Relaxed surfaces of La6IrO12 (R-3)

Miller indices refer to the conventional cell with roughly a = 10.3 Å, c = 10.0 Å. A slab's termination, or an adsorbate's site, needn't be the most stable one. Unless it was free, the lattice is the bulk crystal's, which may come from another functional.

A (0001) slab with OH added as an adsorbate (1 H, 6 Ir, 36 La and 73 O atoms, net moment 0.9 μB), relaxed in r2SCAN with the first 58 atoms held:
116
Lattice="10.3079 0 0 0 17.8539 0 0 0 24.3604" pbc="T T F"
O 1.144 4.74 6.784
O 8.685 5.566 6.785
O 0.476 7.55 6.784
O 6.298 13.667 6.784
O 3.531 14.493 6.785
O 5.63 16.477 6.784
O 2.051 0.316 6.995
O 9.008 1.619 6.995
O 4.401 6.993 6.994
O 7.205 9.243 6.995
O 3.855 10.546 6.995
O 9.555 15.92 6.994
La 0.844 2.251 7.469
La 6.68 7.07 7.468
La 2.782 8.533 7.468
La 5.998 11.178 7.469
La 1.526 15.997 7.468
La 7.936 17.46 7.468
Ir 0 5.951 7.712
Ir 5.154 14.878 7.712
La 7.695 3.416 7.85
La 2.541 12.343 7.85
La 4.264 0.555 7.85
La 3.502 4.957 7.85
La 9.418 9.482 7.85
La 8.656 13.884 7.85
O 6.461 1.32 8.223
O 3.066 2.672 8.223
O 5.933 4.937 8.223
O 1.307 10.247 8.223
O 8.22 11.598 8.223
O 0.78 13.864 8.223
O 9.842 4.312 8.814
O 1.652 6.367 8.814
O 9.122 7.173 8.815
O 4.688 13.239 8.814
O 6.806 15.294 8.814
O 3.968 16.1 8.815
O 0.539 1.562 9.875
O 6.238 7.68 9.875
O 3.532 8.612 9.874
O 5.693 10.489 9.875
O 1.084 16.607 9.875
O 8.686 17.539 9.874
O 4.347 0.903 10.177
O 7.352 3.313 10.176
O 3.763 4.711 10.177
O 9.501 9.83 10.177
O 2.198 12.24 10.176
O 8.917 13.638 10.177
La 6.705 1.136 10.712
La 2.785 2.551 10.712
La 5.971 5.24 10.712
La 1.551 10.063 10.712
La 7.939 11.478 10.712
La 0.817 14.167 10.712
Ir 0 0 10.93
Ir 5.154 8.927 10.93
La 9.488 3.679 11.147
La 2.367 6.374 11.146
La 8.751 7.791 11.149
La 4.34 12.606 11.132
La 7.537 15.312 11.143
La 3.584 16.733 11.129
O 1.386 4.221 11.681
O 8.106 5.618 11.683
O 0.805 8.029 11.69
O 2.973 14.549 11.702
O 5.968 16.934 11.711
O 6.55 13.115 11.771
O 1.595 0.344 11.985
O 9.205 1.243 11.976
O 4.623 7.366 11.986
O 6.787 9.26 11.987
O 4.061 10.148 11.981
O 9.804 16.279 11.978
O 8.963 11.455 12.931
O 6.328 1.775 13.055
O 3.489 2.558 13.056
O 5.611 4.625 13.052
O 1.239 10.663 13.096
O 0.527 13.545 13.137
O 4.292 12.802 13.526
O 7.399 15.184 13.525
O 3.78 16.661 13.501
O 9.503 3.994 13.628
O 2.075 6.253 13.633
O 8.986 7.618 13.64
La 1.623 3.968 14.009
La 7.757 5.509 14.007
La 0.879 8.351 14.018
La 6.551 13.092 14.14
La 2.822 14.563 14.081
La 6.027 17.116 14.082
Ir 5.153 2.964 14.152
Ir 0.02 11.907 14.175
La 2.382 0.45 14.406
La 8.723 1.843 14.374
La 4.304 6.633 14.396
La 7.499 9.325 14.389
La 3.622 10.725 14.372
La 9.546 15.627 14.356
O 0.71 1.943 14.847
O 6.438 7.338 14.864
O 3.097 8.572 14.882
O 5.907 10.903 14.852
O 1.364 16.252 14.906
O 8.268 17.513 14.853
O 4.686 1.381 15.089
O 6.766 3.379 15.087
O 3.993 4.18 15.077
O 9.81 10.3 15.096
O 1.579 12.196 15.124
O 9.165 13.013 15.093
O 5.153 14.884 15.378
H 5.144 14.91 16.339

A (0001) slab with OH added as an adsorbate (1 H, 6 Ir, 36 La and 73 O atoms, net moment 0.7 μB), relaxed in r2SCAN with the first 58 atoms held:
116
Lattice="10.3079 0 0 0 17.8539 0 0 0 24.3604" pbc="T T F"
O 1.144 4.74 6.784
O 8.685 5.566 6.785
O 0.476 7.55 6.784
O 6.298 13.667 6.784
O 3.531 14.493 6.785
O 5.63 16.477 6.784
O 2.051 0.316 6.995
O 9.008 1.619 6.995
O 4.401 6.993 6.994
O 7.205 9.243 6.995
O 3.855 10.546 6.995
O 9.555 15.92 6.994
La 0.844 2.251 7.469
La 6.68 7.07 7.468
La 2.782 8.533 7.468
La 5.998 11.178 7.469
La 1.526 15.997 7.468
La 7.936 17.46 7.468
Ir 0 5.951 7.712
Ir 5.154 14.878 7.712
La 7.695 3.416 7.85
La 2.541 12.343 7.85
La 4.264 0.555 7.85
La 3.502 4.957 7.85
La 9.418 9.482 7.85
La 8.656 13.884 7.85
O 6.461 1.32 8.223
O 3.066 2.672 8.223
O 5.933 4.937 8.223
O 1.307 10.247 8.223
O 8.22 11.598 8.223
O 0.78 13.864 8.223
O 9.842 4.312 8.814
O 1.652 6.367 8.814
O 9.122 7.173 8.815
O 4.688 13.239 8.814
O 6.806 15.294 8.814
O 3.968 16.1 8.815
O 0.539 1.562 9.875
O 6.238 7.68 9.875
O 3.532 8.612 9.874
O 5.693 10.489 9.875
O 1.084 16.607 9.875
O 8.686 17.539 9.874
O 4.347 0.903 10.177
O 7.352 3.313 10.176
O 3.763 4.711 10.177
O 9.501 9.83 10.177
O 2.198 12.24 10.176
O 8.917 13.638 10.177
La 6.705 1.136 10.712
La 2.785 2.551 10.712
La 5.971 5.24 10.712
La 1.551 10.063 10.712
La 7.939 11.478 10.712
La 0.817 14.167 10.712
Ir 0 0 10.93
Ir 5.154 8.927 10.93
La 9.487 3.68 11.148
La 2.369 6.374 11.142
La 8.75 7.792 11.148
La 4.339 12.6 11.135
La 7.542 15.315 11.136
La 3.587 16.725 11.137
O 1.388 4.22 11.686
O 8.11 5.62 11.686
O 0.808 8.029 11.684
O 6.537 13.146 11.71
O 2.958 14.546 11.73
O 5.969 16.936 11.718
O 1.601 0.348 11.981
O 9.204 1.245 11.976
O 4.618 7.354 11.978
O 6.781 9.248 11.983
O 4.06 10.136 11.989
O 9.814 16.281 11.982
O 0.456 13.412 13.035
O 6.33 1.779 13.057
O 3.495 2.56 13.055
O 5.617 4.62 13.052
O 1.143 10.695 13.055
O 8.653 11.475 13.107
O 4.32 12.785 13.506
O 7.417 15.173 13.515
O 3.794 16.659 13.508
O 9.503 3.988 13.632
O 2.052 6.259 13.643
O 8.992 7.632 13.646
La 1.622 3.965 14.011
La 7.759 5.522 14.01
La 0.886 8.351 14.005
La 6.633 13.031 14.082
La 2.861 14.534 14.112
La 6.033 17.082 14.087
Ir 5.157 2.963 14.152
Ir 10.302 11.909 14.171
La 2.383 0.436 14.394
La 8.726 1.837 14.368
La 4.304 6.654 14.383
La 7.491 9.366 14.363
La 3.612 10.765 14.419
La 9.545 15.606 14.378
O 0.709 1.937 14.841
O 6.429 7.336 14.834
O 3.087 8.586 14.86
O 5.887 10.893 14.906
O 1.371 16.232 14.878
O 8.294 17.491 14.858
O 4.688 1.38 15.085
O 6.764 3.377 15.091
O 3.999 4.178 15.073
O 9.886 10.345 15.119
O 1.624 12.283 15.096
O 9.227 13.094 15.121
O 5.166 14.878 15.361
H 5.175 14.88 16.322

A (0001) slab with OH added as an adsorbate (1 H, 6 Ir, 36 La and 73 O atoms, net moment 1 μB), relaxed in HSE06+D4 with the first 58 atoms held:
116
Lattice="10.3079 0 0 0 17.8539 0 0 0 24.3604" pbc="T T F"
O 1.144 4.74 6.784
O 8.685 5.566 6.785
O 0.476 7.55 6.784
O 6.298 13.667 6.784
O 3.531 14.493 6.785
O 5.63 16.477 6.784
O 2.051 0.316 6.995
O 9.008 1.619 6.995
O 4.401 6.993 6.994
O 7.205 9.243 6.995
O 3.855 10.546 6.995
O 9.555 15.92 6.994
La 0.844 2.251 7.469
La 6.68 7.07 7.468
La 2.782 8.533 7.468
La 5.998 11.178 7.469
La 1.526 15.997 7.468
La 7.936 17.46 7.468
Ir 0 5.951 7.712
Ir 5.154 14.878 7.712
La 7.695 3.416 7.85
La 2.541 12.343 7.85
La 4.264 0.555 7.85
La 3.502 4.957 7.85
La 9.418 9.482 7.85
La 8.656 13.884 7.85
O 6.461 1.32 8.223
O 3.066 2.672 8.223
O 5.933 4.937 8.223
O 1.307 10.247 8.223
O 8.22 11.598 8.223
O 0.78 13.864 8.223
O 9.842 4.312 8.814
O 1.652 6.367 8.814
O 9.122 7.173 8.815
O 4.688 13.239 8.814
O 6.806 15.294 8.814
O 3.968 16.1 8.815
O 0.539 1.562 9.875
O 6.238 7.68 9.875
O 3.532 8.612 9.874
O 5.693 10.489 9.875
O 1.084 16.607 9.875
O 8.686 17.539 9.874
O 4.347 0.903 10.177
O 7.352 3.313 10.176
O 3.763 4.711 10.177
O 9.501 9.83 10.177
O 2.198 12.24 10.176
O 8.917 13.638 10.177
La 6.705 1.136 10.712
La 2.785 2.551 10.712
La 5.971 5.24 10.712
La 1.551 10.063 10.712
La 7.939 11.478 10.712
La 0.817 14.167 10.712
Ir 0 0 10.93
Ir 5.154 8.927 10.93
La 9.482 3.686 11.116
La 2.362 6.366 11.117
La 8.76 7.794 11.123
La 4.332 12.615 11.112
La 7.531 15.298 11.122
La 3.589 16.739 11.097
O 1.378 4.219 11.644
O 8.106 5.624 11.649
O 0.807 8.023 11.655
O 2.984 14.563 11.656
O 5.974 16.928 11.675
O 6.547 13.099 11.773
O 1.576 0.332 11.966
O 9.219 1.235 11.956
O 4.624 7.388 11.971
O 6.789 9.254 11.97
O 4.097 10.145 11.958
O 9.796 16.288 11.955
O 9.247 11.499 12.702
O 6.31 1.767 13.01
O 3.477 2.568 13.014
O 5.618 4.62 13.009
O 1.359 10.618 13.091
O 0.609 13.577 13.135
O 4.259 12.812 13.493
O 7.388 15.195 13.488
O 3.779 16.678 13.451
O 9.496 3.992 13.574
O 2.077 6.247 13.577
O 8.983 7.614 13.598
La 1.615 3.97 13.946
La 7.759 5.502 13.945
La 0.888 8.351 13.954
La 2.812 14.591 14.01
La 6.029 17.131 14.012
Ir 5.149 2.965 14.104
Ir 0.046 11.919 14.104
La 6.473 13.134 14.123
La 2.374 0.456 14.346
La 8.735 1.843 14.313
La 4.29 6.621 14.342
La 7.45 9.267 14.341
La 3.638 10.698 14.302
La 9.537 15.656 14.288
O 0.712 1.95 14.776
O 6.425 7.305 14.818
O 3.102 8.556 14.827
O 5.942 10.916 14.762
O 1.351 16.273 14.834
O 8.264 17.527 14.781
O 4.676 1.405 15.028
O 6.753 3.366 15.014
O 4.002 4.177 15.009
O 9.76 10.334 14.954
O 9.154 12.986 14.953
O 1.559 12.139 15.071
O 5.136 14.902 15.339
H 5.101 14.964 16.294

A (0001) slab (8 Ir, 48 La and 96 O atoms), relaxed in r2SCAN+rVV10:
152
Lattice="10.2738 0 0 0 17.7947 0 0 0 27.6324" pbc="T T F"
O 0.47 1.604 7.997
O 6.288 7.689 7.996
O 3.512 8.506 7.995
O 5.607 10.502 7.997
O 1.151 16.586 7.996
O 8.649 17.403 7.995
O 4.393 1.025 8.23
O 7.188 3.295 8.231
O 3.826 4.581 8.23
O 9.53 9.923 8.23
O 2.051 12.192 8.231
O 8.963 13.478 8.23
La 6.674 1.119 8.703
La 2.767 2.559 8.703
La 5.967 5.223 8.703
La 1.537 10.016 8.703
La 7.904 11.456 8.703
La 0.83 14.12 8.703
Ir -0.001 0.001 8.916
Ir 5.136 8.898 8.916
La 9.383 3.531 9.102
La 2.524 6.363 9.101
La 8.638 7.904 9.102
La 4.246 12.428 9.102
La 7.661 15.26 9.101
La 3.501 16.801 9.102
O 1.308 4.267 9.503
O 8.176 5.633 9.503
O 0.788 7.899 9.503
O 6.445 13.164 9.503
O 3.039 14.53 9.503
O 5.925 16.796 9.503
O 1.652 0.418 10.013
O 9.085 1.224 10.012
O 4.67 7.258 10.012
O 6.789 9.315 10.013
O 3.948 10.122 10.012
O 9.807 16.155 10.012
O 6.244 1.733 11.103
O 3.515 2.624 11.103
O 5.651 4.543 11.103
O 1.107 10.631 11.103
O 8.652 11.521 11.103
O 0.514 13.44 11.103
O 9.466 3.898 11.434
O 2.165 6.25 11.434
O 8.916 7.649 11.434
O 4.329 12.795 11.434
O 7.302 15.147 11.434
O 3.779 16.546 11.434
La 1.538 4.078 11.964
La 7.899 5.527 11.964
La 0.836 8.192 11.964
La 6.675 12.975 11.964
La 2.762 14.424 11.964
La 5.973 17.089 11.964
Ir 5.137 2.966 12.164
Ir 0 11.864 12.164
La 2.378 0.457 12.348
La 8.689 1.832 12.348
La 4.342 6.61 12.347
La 7.515 9.354 12.348
La 3.552 10.73 12.348
La 9.479 15.507 12.347
O 0.765 2.051 12.874
O 6.53 7.21 12.873
O 2.979 8.535 12.873
O 5.902 10.948 12.874
O 1.393 16.107 12.873
O 8.116 17.433 12.873
O 4.665 1.397 13.218
O 6.731 3.342 13.219
O 4.013 4.159 13.218
O 9.802 10.294 13.218
O 1.595 12.24 13.219
O 9.15 13.057 13.218
O 1.124 4.738 14.414
O 8.679 5.555 14.414
O 0.472 7.501 14.414
O 6.261 13.635 14.414
O 3.542 14.452 14.414
O 5.609 16.398 14.414
O 2.158 0.362 14.759
O 8.881 1.687 14.759
O 4.372 6.847 14.759
O 7.295 9.26 14.759
O 3.744 10.585 14.759
O 9.509 15.744 14.759
La 0.794 2.288 15.285
La 6.721 7.065 15.284
La 2.759 8.441 15.285
La 5.931 11.185 15.285
La 1.585 15.962 15.284
La 7.896 17.338 15.285
Ir 0 5.931 15.469
Ir 5.137 14.828 15.469
La 4.3 0.706 15.668
La 7.512 3.37 15.669
La 3.599 4.82 15.669
La 9.437 9.603 15.668
La 2.375 12.268 15.669
La 8.736 13.717 15.669
O 6.495 1.248 16.198
O 2.972 2.647 16.198
O 5.945 5 16.198
O 1.358 10.146 16.198
O 8.109 11.545 16.198
O 0.808 13.897 16.198
O 9.76 4.355 16.529
O 1.622 6.274 16.53
O 9.167 7.164 16.53
O 4.623 13.252 16.529
O 6.759 15.171 16.53
O 4.03 16.062 16.53
O 0.467 1.64 17.621
O 6.326 7.673 17.62
O 3.485 8.48 17.62
O 5.604 10.537 17.621
O 1.189 16.57 17.62
O 8.622 17.377 17.62
O 4.349 0.998 18.13
O 7.235 3.265 18.13
O 3.829 4.631 18.13
O 9.486 9.896 18.13
O 2.098 12.162 18.13
O 8.966 13.528 18.13
La 6.772 0.993 18.531
La 2.613 2.535 18.531
La 6.028 5.367 18.531
La 1.636 9.891 18.531
La 7.75 11.432 18.531
La 0.891 14.264 18.531
Ir 0.001 -0.001 18.716
Ir 5.138 8.896 18.716
La 9.444 3.675 18.929
La 2.37 6.338 18.929
La 8.737 7.778 18.93
La 4.307 12.572 18.929
La 7.507 15.236 18.929
La 3.6 16.676 18.93
O 1.311 4.316 19.402
O 8.223 5.603 19.401
O 0.744 7.872 19.402
O 6.448 13.214 19.402
O 3.086 14.5 19.401
O 5.881 16.769 19.402
O 1.625 0.392 19.637
O 9.122 1.208 19.637
O 4.666 7.293 19.636
O 6.762 9.289 19.637
O 3.986 10.106 19.637
O 9.803 16.19 19.636

A (21-31) slab (4 Ir, 24 La and 48 O atoms), relaxed in r2SCAN+rVV10:
76
Lattice="6.7865 0 0 2.9704 13.9491 0 0 0 27.7622" pbc="T T F"
O 5.716 2.193 8.127
O 2.24 4.045 8.198
O 5.468 6.324 8.205
O 2.184 0.247 8.392
La 6.685 4.27 8.745
O 2.549 8.442 8.723
La 3.528 2.19 8.89
O 4.85 9.868 8.857
La 6.717 8.018 8.966
La 3.281 5.895 9.088
La 6.125 12.302 9.142
La 6.877 0.579 9.292
Ir 3.074 10.103 9.413
O 7.953 10.522 9.5
O 3.562 11.962 9.723
O 4.652 0.063 9.806
O 7.738 6.127 9.843
O 4.555 4.072 10.011
O 0.778 2.625 10.521
O 6.359 8.186 11.215
O 3.088 9.777 11.241
O 6.175 12.2 11.409
O 3.211 6.236 11.488
O 0.435 0.331 11.845
O 2.869 1.802 11.993
La 7.4 10.162 12.058
La 4.656 0.083 12.184
La 7.723 6.332 12.212
La 4.118 4.169 12.3
Ir 1.01 2.164 12.358
La 4.05 11.918 12.357
La 4.315 7.962 12.564
O 5.872 2.429 12.747
O 1.532 3.959 12.85
O 5.582 6.017 13.067
O 8.569 11.927 13.054
O 5.362 10.037 13.232
O 8.576 8.438 13.49
O 1.182 1.727 14.275
O 4.397 0.128 14.533
O 4.177 4.148 14.698
O 4.16 12.187 14.711
O 1.44 6.207 14.915
O 3.886 7.736 15.018
La 5.443 2.203 15.2
Ir 1.962 8.001 15.407
La 8.679 12.196 15.407
La 5.64 5.996 15.465
La 2.035 3.834 15.552
La 5.103 10.082 15.58
La 2.358 0.003 15.706
O 6.889 8.363 15.772
O 2.537 9.834 15.92
O 6.547 3.929 16.277
O 6.554 11.915 16.356
O 6.671 0.389 16.524
O 3.4 1.98 16.549
O 2.194 7.54 17.244
O 5.203 6.094 17.754
O 2.02 4.038 17.922
O 5.107 10.103 17.959
O 9.167 12.152 18.042
O 4.776 13.592 18.265
Ir 6.684 0.062 18.352
La 2.881 9.586 18.473
La 6.603 11.812 18.623
La 6.478 4.27 18.677
La 3.042 2.148 18.798
O 4.909 0.298 18.908
La 6.23 7.975 18.874
O 0.423 1.723 19.042
La 3.073 5.895 19.019
O 7.574 9.918 19.372
O 4.291 3.841 19.56
O 7.518 6.12 19.567
O 4.043 7.972 19.638

A (21-31) slab (4 Ir, 24 La and 48 O atoms), relaxed in r2SCAN+rVV10:
76
Lattice="6.7865 0 0 2.9704 13.9491 0 0 0 28.9892" pbc="T T F"
O 7.584 6.594 8.205
O 6.536 11.907 8.841
O 3.383 2.121 8.905
O 3.14 9.95 8.99
La 4.321 0.049 9.506
O 7.2 4.177 9.475
La 4.736 3.914 9.628
O 2.9 5.582 9.663
La 4.029 7.878 9.76
La 7.817 10.165 9.839
La 4.452 11.622 9.843
La 1.267 2.061 9.866
Ir 7.793 5.992 9.882
O 5.836 6.269 10.242
O 5.778 1.693 10.376
O 5.58 9.728 10.426
O 8.39 7.805 10.461
O 5.244 13.86 10.525
O 8.619 12.317 10.953
O 4.431 3.855 11.871
O 7.918 5.509 11.888
O 4.21 7.925 12.04
O 1.219 2.072 12.157
O 8.227 10.065 12.371
O 3.901 11.521 12.438
La 5.527 5.904 12.67
La 5.638 9.687 12.809
La 5.728 2.075 12.856
La 2.072 7.581 12.923
Ir 8.799 11.867 12.852
La 5.077 13.899 12.944
La 2.32 3.833 13.209
O 6.896 12.196 13.219
O 9.358 13.672 13.365
O 3.6 1.75 13.692
O 6.601 7.707 13.671
O 3.447 5.76 13.89
O 6.574 4.156 14.251
O 8.978 11.449 14.738
O 5.319 9.846 15.099
O 2.165 7.899 15.318
O 5.166 13.855 15.298
O 6.195 1.933 15.623
O 1.87 3.41 15.77
La 6.446 11.773 15.78
La 3.69 1.707 16.046
Ir 6.754 3.738 16.137
La 6.694 8.025 16.066
La 3.038 13.53 16.134
La 3.128 5.919 16.181
La 3.239 9.702 16.319
O 4.865 4.084 16.551
O 7.326 5.541 16.618
O 7.547 13.533 16.832
O 4.556 7.681 16.949
O 7.635 10.097 17.101
O 4.335 11.75 17.118
O 6.934 3.288 18.036
O 3.522 1.745 18.464
O 7.163 7.801 18.528
O 3.186 5.878 18.563
O 2.988 13.912 18.613
O 2.93 9.336 18.747
La 4.314 3.983 19.146
Ir 7.759 9.614 19.107
La 7.499 13.544 19.124
La 7.736 5.44 19.15
La 4.737 7.727 19.229
O 5.866 10.023 19.327
La 4.03 11.691 19.361
La 1.475 1.607 19.483
O 8.353 11.429 19.514
O 5.626 5.655 19.999
O 2.23 3.699 20.148
O 5.383 13.485 20.084
O 7.969 9.011 20.784

A (10-11) slab (2 Ir, 12 La and 24 O atoms), relaxed in r2SCAN+rVV10:
38
Lattice="6.7865 0 0 -0.9901 6.7138 0 0 0 28.1145" pbc="T T F"
O 4.271 1.431 8.041
O 5.849 4.49 8.153
La 4.69 6.563 8.241
O 1.137 0.613 8.989
La 0.98 5.011 9.076
O 3.269 5.036 9.346
La 4.629 2.996 9.579
O 0.491 3.026 10.393
O 5.903 0.708 10.634
Ir 1.011 1.191 10.812
O 2.88 1.614 10.99
O 0.575 6.032 11.248
La 3.188 5.986 11.701
O 4.544 4.052 11.814
O 0.818 1.701 12.689
La -0.095 4.125 12.774
La 3.293 2.552 13.3
O 2.171 4.584 13.404
O 4.392 0.443 13.666
O 5.365 2.997 14.448
O -0.19 5.569 14.711
La 6.464 0.888 14.815
La 2.076 6.029 15.34
O 2.153 1.739 15.425
O 4.223 6.102 16.301
La 5.579 4.168 16.413
O 1.405 4.122 16.866
O 0.091 1.826 17.125
Ir 1.96 2.249 17.302
O 3.854 2.732 17.48
O 2.479 0.414 17.721
La 5.128 0.444 18.536
O 5.498 5.117 18.768
La 1 5.142 19.038
O 1.834 2.827 19.125
La 4.077 3.591 19.873
O 2.917 5.664 19.961
O 5.486 2.009 20.073

A (0001) slab (12 Ir, 72 La and 144 O atoms), relaxed in r2SCAN+rVV10 with the first 76 atoms held:
228
Lattice="10.2738 0 0 0 17.7947 0 0 0 34.2271" pbc="T T F"
O 1.133 4.732 14.415
O 8.669 5.55 14.415
O 0.472 7.513 14.415
O 6.27 13.63 14.415
O 3.532 14.447 14.415
O 5.609 16.41 14.415
O 2.146 0.337 14.756
O 8.908 1.69 14.756
O 4.356 6.87 14.756
O 7.283 9.235 14.756
O 3.772 10.588 14.756
O 9.493 15.767 14.756
La 0.82 2.277 15.29
La 6.699 7.048 15.29
La 2.754 8.469 15.29
La 5.957 11.175 15.29
La 1.562 15.946 15.29
La 7.891 17.367 15.29
Ir 0 5.932 15.465
Ir 5.137 14.829 15.465
La 4.316 0.688 15.639
La 7.519 3.394 15.639
La 3.575 4.815 15.639
La 9.453 9.586 15.639
La 2.382 12.291 15.639
La 8.712 13.712 15.639
O 6.502 1.276 16.173
O 2.991 2.628 16.173
O 5.918 4.993 16.173
O 1.365 10.173 16.173
O 8.127 11.526 16.173
O 0.781 13.891 16.173
O 9.802 4.351 16.515
O 1.605 6.314 16.515
O 9.14 7.131 16.515
O 4.665 13.248 16.515
O 6.742 15.211 16.515
O 4.004 16.028 16.515
O 0.472 1.581 17.712
O 6.27 7.698 17.712
O 3.532 8.515 17.712
O 5.609 10.478 17.712
O 1.133 16.596 17.712
O 8.669 17.413 17.712
O 4.356 0.938 18.054
O 7.283 3.303 18.054
O 3.772 4.656 18.054
O 9.493 9.836 18.054
O 2.146 12.2 18.054
O 8.908 13.553 18.054
La 6.699 1.117 18.588
La 2.754 2.538 18.588
La 5.957 5.243 18.588
La 1.562 10.014 18.588
La 7.891 11.435 18.588
La 0.82 14.14 18.588
Ir 0 0 18.762
Ir 5.137 8.897 18.762
La 9.453 3.654 18.937
La 2.382 6.36 18.937
La 8.712 7.781 18.937
La 4.316 12.552 18.937
La 7.519 15.257 18.937
La 3.575 16.678 18.937
O 1.365 4.241 19.471
O 8.127 5.594 19.471
O 0.781 7.959 19.471
O 6.502 13.139 19.471
O 2.991 14.492 19.471
O 5.918 16.856 19.471
O 1.605 0.382 19.812
O 9.14 1.199 19.812
O 4.665 7.316 19.812
O 6.742 9.279 19.812
O 4.004 10.097 19.812
O 9.802 16.214 19.812
O 0.47 1.602 7.995
O 6.289 7.689 7.995
O 3.514 8.504 7.994
O 5.607 10.5 7.995
O 1.152 16.586 7.995
O 8.651 17.402 7.994
O 4.392 1.023 8.225
O 7.191 3.293 8.225
O 3.826 4.582 8.225
O 9.529 9.92 8.225
O 2.054 12.19 8.225
O 8.963 13.479 8.225
La 6.673 1.117 8.696
La 2.768 2.56 8.696
La 5.969 5.221 8.696
La 1.536 10.014 8.696
La 7.905 11.457 8.696
La 0.832 14.118 8.696
Ir 0 0 8.915
Ir 5.137 8.897 8.915
La 9.384 3.53 9.099
La 2.524 6.362 9.099
La 8.638 7.903 9.099
La 4.247 12.427 9.099
La 7.661 15.26 9.099
La 3.502 16.8 9.099
O 1.309 4.268 9.499
O 8.178 5.63 9.499
O 0.786 7.897 9.499
O 6.446 13.165 9.499
O 3.042 14.527 9.499
O 5.923 16.795 9.499
O 1.651 0.416 10.014
O 9.088 1.221 10.014
O 4.671 7.259 10.014
O 6.788 9.313 10.014
O 3.951 10.119 10.014
O 9.808 16.157 10.014
O 6.245 1.731 11.088
O 3.513 2.623 11.088
O 5.652 4.544 11.088
O 1.108 10.629 11.088
O 8.65 11.521 11.088
O 0.515 13.441 11.088
O 9.47 3.894 11.433
O 2.166 6.255 11.434
O 8.911 7.646 11.434
O 4.333 12.791 11.433
O 7.303 15.152 11.434
O 3.774 16.544 11.434
La 1.543 4.079 11.963
La 7.897 5.521 11.963
La 0.833 8.195 11.963
La 6.68 12.976 11.963
La 2.761 14.419 11.963
La 5.97 17.092 11.963
Ir 5.137 2.966 12.144
Ir 0 11.863 12.144
La 2.375 0.448 12.347
La 8.699 1.833 12.347
La 4.337 6.617 12.347
La 7.512 9.345 12.347
La 3.562 10.731 12.347
La 9.474 15.514 12.347
O 0.78 2.057 12.889
O 6.528 7.194 12.889
O 2.966 8.545 12.889
O 5.917 10.954 12.889
O 1.391 16.091 12.889
O 8.103 17.442 12.889
O 4.659 1.396 13.195
O 6.735 3.337 13.195
O 4.016 4.165 13.195
O 9.796 10.293 13.195
O 1.599 12.234 13.195
O 9.153 13.062 13.195
O 6.258 1.767 21.032
O 3.538 2.595 21.032
O 5.615 4.536 21.032
O 1.121 10.664 21.032
O 8.675 11.492 21.032
O 0.478 13.433 21.032
O 9.494 3.875 21.338
O 2.171 6.284 21.338
O 8.883 7.635 21.338
O 4.357 12.772 21.338
O 7.308 15.182 21.338
O 3.746 16.532 21.338
La 1.575 4.098 21.88
La 7.899 5.484 21.88
La 0.8 8.212 21.88
La 6.712 12.996 21.88
La 2.762 14.381 21.88
La 5.937 17.109 21.88
Ir 5.137 2.966 22.083
Ir 0 11.863 22.083
La 2.376 0.41 22.264
La 8.73 1.853 22.264
La 4.304 6.634 22.264
La 7.513 9.308 22.264
La 3.594 10.75 22.264
La 9.441 15.531 22.264
O 0.804 2.038 22.794
O 6.5 7.183 22.794
O 2.971 8.574 22.793
O 5.941 10.935 22.794
O 1.363 16.08 22.794
O 8.108 17.472 22.793
O 4.622 1.388 23.139
O 6.761 3.308 23.139
O 4.029 4.2 23.139
O 9.759 10.285 23.139
O 1.624 12.206 23.139
O 9.166 13.098 23.139
O 1.186 4.71 24.213
O 8.623 5.516 24.213
O 0.466 7.57 24.213
O 6.323 13.608 24.213
O 3.486 14.413 24.213
O 5.603 16.467 24.213
O 2.095 0.302 24.728
O 8.965 1.664 24.728
O 4.351 6.932 24.728
O 7.232 9.199 24.728
O 3.828 10.561 24.728
O 9.488 15.829 24.728
La 0.89 2.402 25.128
La 6.772 6.926 25.128
La 2.613 8.467 25.128
La 6.027 11.299 25.128
La 1.635 15.824 25.128
La 7.75 17.364 25.128
Ir 0 5.932 25.312
Ir 5.137 14.829 25.312
La 4.304 0.711 25.531
La 7.506 3.372 25.531
La 3.601 4.815 25.531
La 9.441 9.608 25.531
La 2.369 12.269 25.531
La 8.738 13.712 25.531
O 6.448 1.349 26.002
O 3.083 2.639 26.002
O 5.882 4.909 26.002
O 1.311 10.247 26.002
O 8.219 11.536 26.002
O 0.745 13.806 26.002
O 9.803 4.329 26.233
O 1.623 6.325 26.233
O 9.122 7.14 26.232
O 4.666 13.227 26.233
O 6.76 15.222 26.233
O 3.985 16.038 26.232
